Relaxed surfaces of BaPd2La (Pmmn)

Miller indices refer to the conventional cell with roughly a = 4.1 Å, b = 4.7 Å, c = 11.4 Å. A slab's termination, or an adsorbate's site, needn't be the most stable one. Unless it was free, the lattice is the bulk crystal's, which may come from another functional.

A (001) slab (2 Ba, 2 La and 4 Pd atoms), relaxed in r2SCAN+rVV10:
8
Lattice="4.1277 0 0 0 4.6444 0 0 0 24.5634" pbc="T T F"
Ba 3.096 3.483 7.821
Pd 1.032 1.161 8.925
Pd 1.032 3.483 10.569
La 3.096 1.161 11.057
La 1.032 3.483 13.506
Pd 3.096 1.161 13.995
Pd 3.096 3.483 15.638
Ba 1.032 1.161 16.742
